Relaxed structures from a DFT study of the intrinsic stacking fault on (111) in a random zinc-blende Ga0.25Al0.75P alloy

They can include metastable forms and reference structures, such as a clean host or a free molecule. Learned potentials proposed many of the starting structures, and made any amorphous part.

The alloy (54 Al, 18 Ga and 72 P atoms), relaxed in r2SCAN:
144
Lattice="11.6093 -6.7027 0 0 13.4053 0 -1.9349 1.1171 18.9804" pbc="T T T"
Al 5.802 -1.119 0.406
Al 9.679 -1.114 0.407
Al 0.002 2.237 0.406
Al 3.87 2.236 0.403
Al 7.743 2.235 0.407
Ga 1.936 5.594 0.418
Al 5.8 5.586 0.409
Al 9.677 5.581 0.407
Ga 0.003 8.937 0.41
Ga 3.862 8.932 0.414
Al 7.737 8.936 0.405
Al 1.936 12.285 0.404
P 1.937 -1.117 2.783
P 5.804 -1.116 2.786
P 9.675 -1.116 2.785
P 0.001 2.235 2.785
P 3.876 2.236 2.783
P 7.739 2.238 2.787
P 1.936 5.589 2.792
P 5.801 5.584 2.788
P 9.674 5.581 2.787
P -0.004 8.939 2.785
P 3.868 8.933 2.789
P 7.74 8.933 2.784
Al 5.806 -3.353 3.571
Al 9.673 -3.351 3.574
Al 3.87 0.003 3.575
Al 7.741 0.002 3.574
Ga 9.672 3.349 3.58
Al 1.94 3.35 3.572
Ga 5.806 3.355 3.581
Al -0.002 6.707 3.573
Ga 3.87 6.701 3.579
Al 7.738 6.698 3.574
Al 1.932 10.054 3.572
Al 0.001 13.403 3.573
P 9.672 -3.352 5.945
P 5.804 -3.348 5.942
P -0.001 0.001 5.944
P 3.869 0.002 5.945
P 7.738 -0.001 5.944
P 1.933 3.353 5.942
P 5.805 3.351 5.948
P 9.675 3.35 5.945
P -0.001 6.702 5.944
P 3.868 6.704 5.947
P 7.741 6.702 5.945
P 1.935 10.054 5.943
Al 9.675 -5.584 6.736
Al 3.869 -2.232 6.734
Ga 7.74 -2.234 6.736
Ga 1.933 1.119 6.735
Al 5.804 1.117 6.735
Ga 9.672 1.115 6.731
Al -0.004 4.467 6.735
Al 3.868 4.467 6.731
Al 7.741 4.468 6.733
Al 1.931 7.821 6.733
Al 5.807 7.822 6.732
Al 0 11.172 6.733
P 9.676 -5.588 9.106
P 3.868 -2.233 9.104
P 7.741 -2.237 9.104
P 1.934 1.118 9.103
P 5.807 1.118 9.105
P 9.675 1.113 9.1
P 0.001 4.463 9.104
P 3.873 4.47 9.103
P 7.744 4.469 9.104
P 1.936 7.819 9.104
P 5.807 7.82 9.103
P -0.002 11.171 9.104
Ga 7.744 -4.47 9.891
Al 5.805 -1.119 9.892
Al 9.678 -1.121 9.889
Ga -0.002 2.228 9.894
Al 3.869 2.236 9.891
Al 7.745 2.236 9.893
Al 1.934 5.583 9.894
Al 5.81 5.587 9.892
Ga 9.677 5.588 9.898
Al -0.003 8.936 9.891
Al 3.872 8.938 9.893
Al 1.929 12.29 9.892
P 7.74 -4.468 12.261
P 1.932 -1.116 12.262
P 5.805 -1.115 12.264
P 9.674 -1.117 12.26
P -0.001 2.231 12.263
P 3.87 2.236 12.263
P 7.743 2.237 12.263
P 1.931 5.585 12.264
P 5.803 5.587 12.262
P 9.675 5.586 12.264
P -0.004 8.937 12.262
P 3.866 8.94 12.264
Al 9.676 -3.352 13.048
Ga -0.003 6.705 13.05
Al 7.739 6.702 13.05
Al 5.804 -3.351 13.05
Al 3.866 0.002 13.052
Al 7.743 0.003 13.052
Al 1.933 3.349 13.052
Al 5.808 3.353 13.052
Ga 9.677 3.355 13.053
Al 3.866 6.704 13.052
Al 1.928 10.056 13.054
Ga -0.001 13.403 13.051
P 5.805 -3.352 15.422
P 9.677 -3.355 15.419
P 3.872 0 15.422
P 7.741 0.002 15.422
P 1.935 3.348 15.422
P 5.808 3.352 15.421
P 9.677 3.353 15.42
P 0 6.702 15.419
P 3.867 6.703 15.422
P 7.742 6.701 15.42
P 1.932 10.054 15.422
P 0 13.402 15.42
Al 7.742 -2.234 16.215
Ga 1.933 1.111 16.212
Al 5.806 1.12 16.218
Al 9.679 1.12 16.215
Al 0.001 4.468 16.216
Al 3.871 4.467 16.216
Ga 7.746 4.467 16.214
Al 1.93 7.822 16.216
Al 5.805 7.817 16.217
Al 9.676 7.816 16.216
Ga -0.002 11.171 16.215
Al 3.865 11.171 16.218
P 9.677 -5.586 18.594
P 7.74 -2.232 18.593
P 1.933 1.116 18.59
P 5.805 1.117 18.595
P 9.68 1.121 18.594
P 0 4.477 18.595
P 3.872 4.47 18.594
P 7.745 4.465 18.592
P 1.931 7.821 18.596
P 5.804 7.817 18.595
P -0.001 11.168 18.593
P 3.862 11.167 18.596

The alloy (54 Al, 18 Ga and 72 P atoms), relaxed in r2SCAN:
144
Lattice="11.6093 -6.7027 0 0 13.4053 0 0 -2.2342 18.9807" pbc="T T T"
Al 7.738 -4.47 0.407
Al 1.935 -1.115 0.403
Al 5.806 -1.113 0.405
Al 9.679 -1.115 0.408
Al 0.004 2.236 0.407
Ga 3.871 2.238 0.414
Al 7.736 2.235 0.408
Ga 1.939 5.583 0.417
Ga 5.798 5.58 0.417
Al 9.672 5.584 0.403
Al 0.002 8.935 0.404
Al 3.868 8.935 0.404
P 7.739 -4.468 2.786
P 1.936 -1.117 2.783
P 5.811 -1.114 2.784
P 9.674 -1.114 2.788
P 0.001 2.234 2.785
P 3.871 2.237 2.789
P 7.738 2.233 2.787
P 1.931 5.587 2.79
P 5.803 5.581 2.791
P 9.675 5.581 2.783
P 0 8.933 2.785
P 3.87 8.938 2.783
Al 9.676 -3.35 3.575
Al 5.804 -3.348 3.574
Al -0.001 -0.001 3.573
Al 3.875 -0.001 3.572
Ga 7.742 0.004 3.581
Ga 11.606 -0.002 3.58
Ga 5.806 3.348 3.578
Al 9.674 3.347 3.575
Al 1.933 3.353 3.574
Al 3.867 6.703 3.573
Al 7.742 6.701 3.572
Al 1.935 10.052 3.573
P 11.608 -6.704 5.945
P 5.804 -3.35 5.944
P 9.674 -3.354 5.945
P 3.868 0 5.942
P 7.741 -0.001 5.948
P 1.935 3.349 5.944
P 9.677 3.349 5.945
P 5.804 3.351 5.946
P 0.001 6.701 5.945
P 3.87 6.702 5.944
P 7.74 6.704 5.942
P 1.934 10.054 5.945
Ga 9.676 -5.586 6.736
Ga 3.868 -2.233 6.735
Al 7.74 -2.235 6.735
Ga 11.608 -2.237 6.73
Al 1.932 1.114 6.735
Al 5.803 1.115 6.731
Al 9.677 1.116 6.734
Al 3.867 4.469 6.733
Al 7.743 4.47 6.732
Al 1.935 7.82 6.734
Al 5.805 7.822 6.733
Al 0.001 11.172 6.736
P 9.675 -5.586 9.104
P 3.868 -2.232 9.103
P 7.741 -2.232 9.105
P 1.935 1.114 9.104
P 5.807 1.121 9.102
P 9.678 1.12 9.105
P 0 4.467 9.1
P 3.869 4.47 9.104
P 7.741 4.471 9.102
P 1.932 7.821 9.104
P 5.802 7.823 9.104
P 0 11.171 9.106
Al 7.739 -4.469 9.892
Ga 1.933 -1.122 9.894
Al 5.803 -1.114 9.891
Al 9.679 -1.114 9.893
Al 0.002 2.232 9.889
Al 3.868 2.233 9.893
Al 7.744 2.237 9.892
Al 1.931 5.586 9.891
Al 5.806 5.588 9.893
Ga 9.678 5.585 9.891
Ga 0.002 8.941 9.899
Al 3.863 8.94 9.892
P 7.74 -4.468 12.263
P 1.935 -1.122 12.262
P 5.806 -1.118 12.262
P 9.678 -1.116 12.263
P 0.001 2.232 12.26
P 3.867 2.232 12.264
P 7.74 2.234 12.262
P 1.932 5.584 12.262
P 5.802 5.586 12.264
P 9.676 5.584 12.261
P 0.002 8.936 12.265
P 3.867 8.936 12.262
Al 0.002 -0.002 13.048
Ga 1.933 3.352 13.05
Al 5.801 -3.351 13.052
Al 9.678 -3.35 13.052
Al 3.869 -0.004 13.052
Al 7.743 0.001 13.052
Al 9.675 3.349 13.05
Al 5.802 3.351 13.052
Ga 0.003 6.705 13.052
Al 3.864 6.703 13.054
Al 7.74 6.702 13.05
Ga 1.935 10.051 13.051
P 5.805 -3.349 15.422
P 9.675 -3.349 15.422
P 0.002 -0.001 15.419
P 3.87 -0.003 15.421
P 7.739 0.003 15.422
P 1.935 3.351 15.419
P 5.802 3.352 15.422
P 9.676 3.353 15.421
P 0 6.705 15.42
P 3.867 6.703 15.422
P 7.74 6.703 15.422
P 1.935 10.055 15.42
Al 9.676 -5.585 16.216
Ga 3.868 -2.236 16.216
Al 7.74 -2.23 16.218
Al 1.938 1.117 16.216
Al 5.803 1.118 16.218
Ga 9.677 1.118 16.213
Al 0.003 4.469 16.215
Al 3.867 4.467 16.217
Al 7.737 4.466 16.218
Ga 1.933 7.824 16.21
Al 5.801 7.822 16.216
Al 0.001 11.17 16.216
P 9.676 -5.586 18.595
P 3.87 -2.229 18.593
P 7.742 -2.232 18.595
P 1.94 1.119 18.595
P 5.802 1.118 18.597
P 9.674 1.115 18.591
P 0.007 4.466 18.594
P 3.869 4.464 18.596
P 7.732 4.465 18.596
P 1.935 7.821 18.589
P 5.803 7.82 18.594
P -0.001 11.173 18.593

The alloy (54 Al, 18 Ga and 72 P atoms), relaxed in r2SCAN:
144
Lattice="11.6093 -6.7027 0 0 13.4053 0 1.9349 1.1171 18.9807" pbc="T T T"
Al 11.607 -4.47 0.405
Al 5.804 -1.121 0.405
Al 9.673 -1.118 0.407
Al 3.87 2.235 0.402
Al 7.741 2.239 0.405
Al 11.611 2.237 0.404
Al 1.937 5.588 0.407
Ga 5.806 5.594 0.418
Al 9.671 5.585 0.408
Ga 3.871 8.936 0.412
Ga 7.735 8.932 0.417
Al 1.938 12.283 0.405
P 11.61 -4.473 2.784
P 5.806 -1.116 2.784
P 9.674 -1.116 2.786
P 3.871 2.234 2.783
P 7.747 2.238 2.784
P 11.609 2.238 2.786
P 1.935 5.586 2.785
P 5.806 5.59 2.792
P 9.672 5.583 2.787
P 3.865 8.939 2.787
P 7.739 8.933 2.791
P 1.936 12.283 2.786
Al 9.677 -3.353 3.572
Al 3.87 -0.002 3.574
Al 7.74 0.004 3.574
Al 11.611 0.002 3.575
Al 1.934 3.351 3.574
Al 5.809 3.351 3.571
Ga 9.677 3.355 3.582
Al 3.867 6.706 3.574
Ga 7.741 6.7 3.579
Al 11.609 6.698 3.574
Ga 1.932 10.051 3.58
Al 5.802 10.054 3.571
P 9.676 -3.348 5.942
P 3.87 0.001 5.945
P 7.74 0.002 5.944
P 11.609 -0.001 5.945
P 1.934 3.351 5.945
P 5.804 3.352 5.941
P 9.677 3.351 5.949
P 3.87 6.702 5.944
P 7.739 6.704 5.947
P 11.612 6.701 5.944
P 1.936 10.053 5.945
P 5.805 10.054 5.943
Al 7.74 -2.232 6.733
Ga 11.611 -2.234 6.736
Al 1.936 1.118 6.736
Ga 5.804 1.119 6.735
Al 9.675 1.117 6.736
Al 3.867 4.467 6.735
Al 7.739 4.467 6.731
Al 11.612 4.468 6.734
Ga 1.934 7.818 6.731
Al 5.802 7.821 6.733
Al 9.678 7.822 6.732
Al 3.871 11.172 6.733
P 7.735 -2.233 9.103
P 11.609 -2.236 9.104
P 1.934 1.115 9.106
P 5.802 1.118 9.103
P 9.675 1.118 9.105
P 3.869 4.463 9.104
P 7.74 4.47 9.103
P 11.612 4.469 9.105
P 1.933 7.816 9.101
P 5.803 7.819 9.104
P 9.675 7.82 9.102
P 3.865 11.171 9.104
Ga 11.612 -4.47 9.89
Al 5.797 -1.115 9.892
Al 9.673 -1.119 9.892
Ga 3.867 2.228 9.894
Al 7.737 2.236 9.891
Al 11.613 2.236 9.893
Al 1.936 5.582 9.89
Al 5.802 5.583 9.894
Al 9.678 5.587 9.892
Al 3.865 8.936 9.891
Al 7.74 8.938 9.893
Ga 1.936 12.291 9.898
P 11.612 -4.467 12.26
P 5.803 -1.116 12.261
P 9.677 -1.115 12.263
P 3.871 2.231 12.263
P 7.742 2.236 12.263
P 11.615 2.237 12.264
P 1.937 5.586 12.261
P 5.803 5.585 12.264
P 9.675 5.587 12.262
P 3.868 8.937 12.262
P 7.738 8.939 12.263
P 1.938 12.289 12.265
Al 9.675 -3.351 13.049
Al 1.938 3.35 13.048
Al 11.611 6.702 13.049
Ga 3.87 -0.002 13.051
Al 7.737 0.001 13.052
Al 11.614 0.002 13.052
Al 5.805 3.348 13.052
Al 9.68 3.353 13.052
Ga 3.869 6.706 13.051
Al 7.738 6.704 13.052
Ga 1.939 10.058 13.053
Al 5.8 10.056 13.053
P 9.674 -3.352 15.421
P 3.868 -0.002 15.419
P 7.74 -0.002 15.422
P 11.609 0 15.422
P 1.934 3.348 15.42
P 5.805 3.347 15.422
P 9.675 3.352 15.422
P 3.87 6.703 15.42
P 7.737 6.703 15.422
P 11.609 6.704 15.42
P 1.936 10.057 15.42
P 5.802 10.054 15.422
Al 7.736 -2.236 16.219
Al 11.608 -2.236 16.217
Al 1.935 1.114 16.217
Ga 5.802 1.111 16.212
Al 9.674 1.119 16.218
Al 3.869 4.466 16.213
Al 7.74 4.469 16.219
Ga 11.612 4.469 16.212
Al 1.935 7.821 16.214
Al 5.804 7.822 16.217
Al 9.671 7.819 16.218
Ga 3.87 11.173 16.213
P 7.74 -2.239 18.597
P 11.604 -2.237 18.596
P 1.935 1.114 18.595
P 5.805 1.115 18.591
P 9.673 1.119 18.595
P 3.868 4.471 18.592
P 7.74 4.477 18.596
P 11.611 4.47 18.59
P 1.936 7.82 18.593
P 5.807 7.822 18.596
P 9.672 7.821 18.597
P 3.875 11.168 18.591

The alloy (54 Al, 18 Ga and 72 P atoms), relaxed in r2SCAN:
144
Lattice="11.6093 -6.7027 0 0 13.4053 0 0 -2.2342 18.9808" pbc="T T T"
Al 9.674 -5.584 0.396
Al 3.87 -2.238 0.391
Al 7.741 -2.234 0.398
Al 1.939 1.119 0.394
Al 5.805 1.119 0.395
Al 9.677 1.118 0.395
Al 0.004 4.474 0.397
Ga 3.871 4.471 0.398
Al 7.735 4.469 0.395
Ga 1.935 7.82 0.395
Ga 5.801 7.817 0.395
Al 0 11.168 0.392
P 9.674 -5.584 2.773
P 3.869 -2.235 2.77
P 7.74 -2.23 2.776
P 1.937 1.118 2.773
P 5.808 1.118 2.775
P 9.676 1.115 2.774
P 0.002 4.473 2.775
P 3.873 4.466 2.774
P 7.738 4.465 2.774
P 11.607 4.467 2.771
P 1.93 7.819 2.772
P 5.804 7.821 2.772
Al 5.803 -3.348 3.566
Al 9.677 -3.347 3.569
Al 0 0 3.566
Al 3.872 -0.001 3.568
Ga 7.743 0.003 3.574
Ga 11.608 -0.001 3.573
Ga 5.805 3.349 3.571
Al 9.673 3.348 3.569
Al 1.935 3.353 3.567
Al 3.869 6.702 3.562
Al 7.739 6.702 3.565
Al 1.934 10.054 3.565
P 11.606 -6.702 5.947
P 9.676 -3.353 5.947
P 5.802 -3.349 5.946
P 3.867 -0.003 5.945
P 7.742 -0.001 5.949
P 1.933 3.35 5.947
P 5.803 3.353 5.947
P 9.677 3.35 5.946
P 0.001 6.699 5.947
P 3.871 6.703 5.942
P 7.741 6.709 5.944
P 1.935 10.056 5.946
Ga 9.676 -5.585 6.743
Ga 3.868 -2.234 6.743
Al 7.74 -2.236 6.733
Ga 11.608 -2.237 6.737
Al 1.931 1.114 6.735
Al 5.803 1.115 6.73
Al 9.677 1.116 6.734
Al 3.866 4.469 6.733
Al 7.743 4.472 6.732
Al 1.936 7.82 6.732
Al 5.804 7.823 6.733
Al 0.001 11.173 6.735
P 9.675 -5.588 9.109
P 3.867 -2.234 9.108
P 7.74 -2.234 9.104
P 1.935 1.111 9.105
P 5.806 1.119 9.102
P 9.678 1.118 9.105
P 0 4.465 9.105
P 3.869 4.468 9.104
P 7.741 4.469 9.102
P 1.932 7.819 9.103
P 5.801 7.821 9.104
P 0 11.169 9.106
Al 7.738 -4.469 9.893
Ga 1.931 -1.123 9.896
Al 5.804 -1.115 9.892
Al 9.678 -1.115 9.894
Al 0.003 2.23 9.892
Al 3.868 2.232 9.894
Al 7.744 2.236 9.892
Al 1.932 5.585 9.893
Al 5.806 5.586 9.894
Ga 9.678 5.583 9.892
Ga 0.002 8.939 9.898
Al 3.863 8.938 9.894
P 7.74 -4.465 12.264
P 1.935 -1.12 12.264
P 5.806 -1.115 12.263
P 9.678 -1.114 12.264
P 0.001 2.235 12.262
P 3.868 2.235 12.264
P 7.739 2.236 12.262
P 1.933 5.587 12.264
P 5.801 5.589 12.265
P 9.676 5.587 12.262
P 0.002 8.938 12.265
P 3.867 8.938 12.264
Al 0.002 -0.001 13.05
Al 5.801 -3.349 13.054
Al 9.678 -3.348 13.053
Al 3.869 -0.002 13.052
Al 7.743 0.003 13.054
Ga 1.933 3.355 13.052
Al 5.802 3.353 13.053
Al 9.675 3.351 13.051
Ga 0.003 6.707 13.053
Al 3.864 6.705 13.056
Al 7.74 6.704 13.05
Ga 1.934 10.052 13.053
P 5.805 -3.353 15.424
P 9.675 -3.351 15.424
P 0.001 -0.004 15.421
P 3.87 -0.005 15.422
P 7.741 0 15.424
P 1.935 3.35 15.422
P 9.676 3.349 15.422
P 5.802 3.35 15.424
P 0.002 6.704 15.421
P 3.867 6.701 15.426
P 7.74 6.701 15.422
P 1.935 10.051 15.422
Al 9.676 -5.587 16.211
Ga 3.868 -2.239 16.209
Al 7.739 -2.233 16.214
Al 1.937 1.115 16.21
Al 5.804 1.115 16.213
Ga 9.678 1.116 16.209
Al 0.002 4.47 16.209
Al 3.867 4.468 16.212
Al 7.738 4.466 16.213
Ga 1.933 7.82 16.209
Al 5.802 7.818 16.213
Al 0.001 11.167 16.212
P 9.677 -5.583 18.582
P 3.871 -2.236 18.579
P 7.74 -2.234 18.583
P 1.936 1.121 18.581
P 5.802 1.119 18.582
P 9.673 1.118 18.579
P 0.002 4.471 18.58
P 3.867 4.468 18.583
P 7.738 4.468 18.582
P 1.935 7.819 18.579
P 5.806 7.818 18.582
P 0.002 11.171 18.582

The alloy (54 Al, 18 Ga and 72 P atoms), relaxed in r2SCAN:
144
Lattice="11.6093 -6.7027 0 0 13.4053 0 1.9349 1.1171 18.9808" pbc="T T T"
Al 7.74 -2.237 0.397
Al 11.613 -2.231 0.396
Al 1.937 1.117 0.393
Al 5.802 1.117 0.393
Al 9.677 1.121 0.395
Ga 3.869 4.472 0.396
Al 7.739 4.47 0.396
Al 11.608 4.463 0.393
Ga 1.937 7.823 0.395
Ga 5.802 7.815 0.397
Al 9.671 7.818 0.397
Al 3.867 11.166 0.393
P 7.74 -2.233 2.774
P 11.609 -2.232 2.773
P 1.934 1.116 2.772
P 5.803 1.116 2.772
P 9.675 1.123 2.775
P 3.87 4.47 2.772
P 7.744 4.469 2.775
P 11.61 4.463 2.773
P 1.936 7.823 2.772
P 5.808 7.816 2.774
P 9.673 7.816 2.775
P 3.864 11.167 2.773
Al 9.675 -3.352 3.567
Al 3.869 -0.002 3.568
Al 7.739 0.004 3.567
Al 11.611 0.004 3.566
Al 1.934 3.352 3.566
Al 5.806 3.351 3.565
Ga 9.678 3.355 3.576
Al 3.87 6.705 3.564
Ga 7.74 6.7 3.571
Al 11.609 6.698 3.567
Ga 1.932 10.05 3.573
Al 5.803 10.052 3.565
P 9.678 -3.346 5.946
P 3.871 0.002 5.947
P 7.737 0.004 5.947
P 11.611 -0.001 5.946
P 5.801 3.35 5.944
P 1.932 3.353 5.947
P 3.867 6.702 5.944
P 7.738 6.704 5.947
P 11.613 6.701 5.945
P 1.935 10.05 5.947
P 5.806 10.053 5.944
P 9.676 3.351 5.95
Al 7.74 -2.231 6.733
Ga 11.612 -2.232 6.743
Al 1.936 1.119 6.735
Ga 5.803 1.119 6.743
Al 9.675 1.116 6.734
Al 3.866 4.467 6.735
Al 7.737 4.467 6.73
Al 11.612 4.468 6.734
Ga 1.933 7.817 6.738
Al 5.801 7.82 6.733
Al 9.679 7.823 6.731
Al 3.871 11.171 6.732
P 7.737 -2.232 9.104
P 11.61 -2.235 9.109
P 1.936 1.116 9.105
P 5.803 1.119 9.108
P 9.676 1.119 9.105
P 3.87 4.464 9.105
P 7.742 4.471 9.102
P 11.614 4.47 9.105
P 1.936 7.817 9.105
P 5.805 7.82 9.104
P 9.677 7.821 9.102
P 3.867 11.171 9.103
Ga 11.613 -4.47 9.892
Al 5.798 -1.115 9.894
Al 9.673 -1.117 9.893
Ga 3.866 2.23 9.896
Al 7.739 2.237 9.892
Al 11.614 2.237 9.894
Al 1.938 5.582 9.893
Al 5.803 5.584 9.894
Al 9.679 5.588 9.892
Al 3.867 8.937 9.893
Al 7.741 8.939 9.893
Ga 1.938 12.292 9.898
P 11.609 -4.469 12.262
P 5.801 -1.118 12.263
P 9.674 -1.116 12.264
P 3.869 2.23 12.264
P 7.74 2.234 12.264
P 11.612 2.235 12.265
P 1.935 5.584 12.263
P 5.801 5.584 12.265
P 9.673 5.585 12.262
P 3.867 8.936 12.264
P 7.735 8.938 12.264
P 1.936 12.287 12.265
Al 1.936 3.349 13.05
Al 9.673 -3.352 13.05
Ga 3.868 -0.003 13.053
Al 7.735 0.001 13.054
Al 11.613 0.002 13.054
Al 5.803 3.348 13.052
Al 9.678 3.353 13.054
Ga 3.868 6.705 13.053
Al 7.736 6.703 13.053
Al 11.609 6.701 13.051
Ga 1.937 10.057 13.053
Al 5.798 10.055 13.056
P 9.675 -3.351 15.421
P 3.87 -0.001 15.422
P 7.741 0.001 15.424
P 11.611 0.002 15.424
P 1.938 3.349 15.422
P 5.806 3.348 15.422
P 9.677 3.353 15.424
P 3.871 6.703 15.422
P 7.738 6.703 15.424
P 11.612 6.703 15.422
P 1.937 10.057 15.42
P 5.803 10.055 15.425
Al 7.738 -2.234 16.214
Al 11.611 -2.234 16.211
Al 1.936 1.115 16.213
Ga 5.803 1.113 16.209
Al 9.676 1.12 16.214
Al 3.873 4.467 16.21
Al 7.74 4.468 16.213
Ga 11.614 4.469 16.208
Al 1.938 7.823 16.21
Al 5.803 7.822 16.212
Al 9.674 7.819 16.213
Ga 3.868 11.173 16.209
P 7.739 -2.238 18.583
P 11.612 -2.235 18.582
P 1.935 1.115 18.582
P 5.804 1.113 18.579
P 9.675 1.116 18.583
P 3.871 4.47 18.581
P 7.738 4.47 18.583
P 11.607 4.469 18.579
P 1.937 7.822 18.581
P 5.802 7.82 18.582
P 9.672 7.819 18.582
P 3.869 11.171 18.578

The alloy (54 Al, 18 Ga and 72 P atoms), relaxed in r2SCAN:
144
Lattice="11.6093 -6.7027 0 0 13.4053 0 -1.9349 1.1171 18.9806" pbc="T T T"
Al 9.674 -5.586 0.396
Al 7.741 -2.237 0.396
Al 1.939 1.118 0.393
Al 5.803 1.119 0.396
Al 9.678 1.121 0.394
Al 0.005 4.471 0.396
Ga 3.873 4.473 0.4
Al 7.737 4.467 0.395
Ga 1.94 7.819 0.395
Ga 5.8 7.815 0.397
Al -0.002 11.166 0.393
Al 3.87 11.166 0.392
P 3.869 -2.232 2.771
P 7.739 -2.233 2.774
P 1.936 1.116 2.772
P 5.804 1.121 2.775
P 9.676 1.121 2.774
P 0.001 4.47 2.774
P 3.873 4.47 2.775
P 7.74 4.464 2.773
P 1.938 7.818 2.772
P 5.803 7.817 2.774
P 9.673 7.818 2.773
P -0.005 11.166 2.773
Al 5.803 -3.351 3.565
Al 9.673 -3.351 3.568
Al 3.87 0.003 3.569
Al 7.741 0.004 3.567
Ga 9.671 3.349 3.577
Al 1.937 3.35 3.566
Ga 5.806 3.355 3.571
Al 0.001 6.705 3.567
Ga 3.872 6.701 3.566
Al 7.738 6.698 3.566
Al 1.935 10.052 3.565
Al 0 13.403 3.566
P 5.807 -3.347 5.945
P 9.671 -3.35 5.948
P 0.001 0.002 5.946
P 3.867 0.003 5.948
P 7.741 -0.001 5.947
P 1.932 3.349 5.945
P 9.674 3.348 5.95
P 5.806 3.351 5.947
P -0.002 6.703 5.946
P 3.869 6.704 5.944
P 7.741 6.702 5.945
P 1.936 10.054 5.944
Al 9.675 -5.584 6.734
Al 3.87 -2.232 6.734
Ga 7.741 -2.232 6.743
Ga 1.933 1.119 6.743
Al 5.805 1.117 6.734
Ga 9.673 1.115 6.738
Al -0.004 4.467 6.735
Al 3.868 4.467 6.73
Al 7.741 4.468 6.734
Al 1.931 7.82 6.733
Al 5.807 7.823 6.731
Al 0.001 11.172 6.733
P 9.674 -5.587 9.105
P 3.866 -2.232 9.104
P 7.739 -2.235 9.109
P 1.932 1.119 9.109
P 5.805 1.119 9.104
P 9.674 1.114 9.106
P -0.001 4.464 9.105
P 3.871 4.472 9.102
P 7.743 4.47 9.105
P 1.934 7.82 9.104
P 5.805 7.821 9.102
P -0.004 11.172 9.104
Ga 7.743 -4.47 9.892
Al 5.802 -1.117 9.893
Al 9.677 -1.121 9.893
Ga -0.004 2.23 9.896
Al 3.869 2.237 9.892
Al 7.743 2.237 9.894
Al 1.932 5.584 9.894
Al 5.809 5.588 9.893
Ga 9.676 5.589 9.898
Al -0.003 8.937 9.893
Al 3.87 8.938 9.894
Al 1.928 12.29 9.894
P 7.742 -4.469 12.262
P 5.807 -1.116 12.264
P 9.677 -1.119 12.263
P 0.001 2.229 12.264
P 3.873 2.234 12.263
P 7.744 2.236 12.265
P 1.934 5.584 12.264
P 5.805 5.586 12.263
P 9.677 5.585 12.265
P -0.001 8.936 12.263
P 3.868 8.938 12.265
P 1.933 12.288 12.264
Al 5.806 -3.352 13.05
Al 9.677 -3.353 13.05
Al 3.867 0.001 13.054
Al 7.744 0.002 13.054
Al 1.935 3.347 13.052
Al 5.809 3.353 13.054
Ga 9.679 3.354 13.053
Ga 0 6.704 13.052
Al 3.868 6.703 13.053
Al 7.741 6.701 13.051
Al 1.93 10.055 13.056
Ga 0 13.402 13.053
P 5.804 -3.352 15.422
P 9.675 -3.354 15.422
P 3.869 0.001 15.424
P 7.739 0.002 15.424
P 1.934 3.348 15.422
P 5.805 3.353 15.424
P 9.675 3.355 15.42
P -0.001 6.703 15.422
P 3.866 6.704 15.424
P 7.74 6.703 15.422
P 1.931 10.055 15.425
P -0.001 13.404 15.422
Al 7.74 -2.234 16.211
Ga 1.932 1.113 16.208
Al 5.804 1.12 16.214
Al 9.676 1.12 16.21
Al 0.001 4.467 16.211
Al 3.868 4.468 16.213
Ga 7.743 4.469 16.208
Al 1.931 7.821 16.212
Al 5.802 7.819 16.213
Al 9.675 7.817 16.212
Ga -0.003 11.173 16.21
Al 3.866 11.171 16.213
P 9.677 -5.588 18.582
P 7.744 -2.234 18.582
P 1.936 1.113 18.579
P 5.806 1.117 18.583
P 9.678 1.119 18.58
P 0.004 4.471 18.582
P 3.868 4.469 18.583
P 7.739 4.47 18.578
P 1.934 7.819 18.582
P 5.803 7.819 18.583
P 0 11.17 18.579
P 3.871 11.167 18.582
